Relaxed crystal structures

AlBO3 (Cc), relaxed in HSE06:
{"group": "Cc", "cell": {"a": 8.738, "b": 5.145, "c": 4.471, "beta": 92.3}, "sites": [["Al", "4a", 0.82, 0.1744, 0.281], ["B", "4a", 0.155, 0.1488, 0.2583], ["O", "4a", 0.2022, 0.0936, 0.5847], ["O", "4a", 0.7654, 0.1466, 0.6565], ["O", "4a", 0.0055, 0.2185, 0.2085]]}
